Relaxed structures from a DFT study of the Σ5 (430)/(100)[001] asymmetric tilt grain boundary in bcc Ta

They can include metastable forms and reference structures, such as a clean host or a free molecule. Learned potentials proposed many of the starting structures, and made any amorphous part.

One form of the boundary (Ta82), relaxed in r2SCAN:
82
Lattice="3.3048 0 0 0 16.5241 0.0109 0 7.4725 27.556" pbc="T T T"
Ta 2.479 1.177 0.199
Ta 0.826 3.47 0.585
Ta 2.479 5.762 0.87
Ta 0.826 8.08 1.15
Ta 2.479 10.403 1.434
Ta 0.826 12.751 1.746
Ta 2.479 15.052 2.111
Ta 0.826 0.842 2.48
Ta 2.479 3.118 2.997
Ta 0.826 5.442 3.146
Ta 2.479 7.775 3.492
Ta 0.826 10.082 3.749
Ta 2.479 12.349 4.025
Ta 0.826 14.622 4.401
Ta 2.479 17.135 4.697
Ta 2.479 5.115 5.307
Ta 0.826 2.787 5.712
Ta 0.826 7.398 5.789
Ta 2.479 9.761 5.996
Ta 0.826 12.421 6.352
Ta 0.826 16.135 6.631
Ta 2.479 4.616 7.895
Ta 2.479 17.954 7.876
Ta 2.479 7.682 8.046
Ta 2.479 14.365 7.975
Ta 2.479 11.207 8.268
Ta 0.826 2.975 9.531
Ta 0.826 16.176 9.598
Ta 0.826 6.192 9.69
Ta 0.826 9.453 9.696
Ta 0.826 12.88 9.716
Ta 2.479 17.842 11.202
Ta 2.479 4.559 11.26
Ta 2.479 7.856 11.329
Ta 2.479 11.15 11.35
Ta 2.479 14.532 11.297
Ta 0.826 16.192 12.884
Ta 0.826 19.467 12.913
Ta 0.826 6.186 12.986
Ta 0.826 9.484 13.001
Ta 0.826 12.85 12.963
Ta 2.479 14.531 14.55
Ta 2.479 4.548 14.638
Ta 2.479 11.164 14.588
Ta 2.479 17.828 14.565
Ta 2.479 7.823 14.667
Ta 0.826 12.865 16.201
Ta 0.826 16.158 16.222
Ta 0.826 6.173 16.349
Ta 0.826 9.483 16.254
Ta 0.826 19.456 16.291
Ta 2.479 11.135 17.835
Ta 2.479 14.562 17.855
Ta 2.479 17.822 17.861
Ta 2.479 7.839 17.953
Ta 2.479 21.039 18.02
Ta 0.826 12.807 19.283
Ta 0.826 16.333 19.505
Ta 0.826 9.65 19.576
Ta 0.826 6.061 19.675
Ta 0.826 19.399 19.656
Ta 2.479 7.879 20.92
Ta 2.479 11.594 21.199
Ta 0.826 14.254 21.555
Ta 2.479 16.617 21.762
Ta 2.479 21.228 21.839
Ta 0.826 18.9 22.244
Ta 0.826 6.88 22.854
Ta 2.479 9.393 23.15
Ta 0.826 11.666 23.526
Ta 2.479 13.932 23.802
Ta 0.826 16.24 24.059
Ta 2.479 18.573 24.405
Ta 0.826 20.897 24.555
Ta 2.479 23.173 25.071
Ta 0.826 8.963 25.44
Ta 2.479 11.264 25.805
Ta 0.826 13.612 26.117
Ta 2.479 15.935 26.401
Ta 0.826 18.253 26.681
Ta 2.479 20.545 26.966
Ta 0.826 22.837 27.352
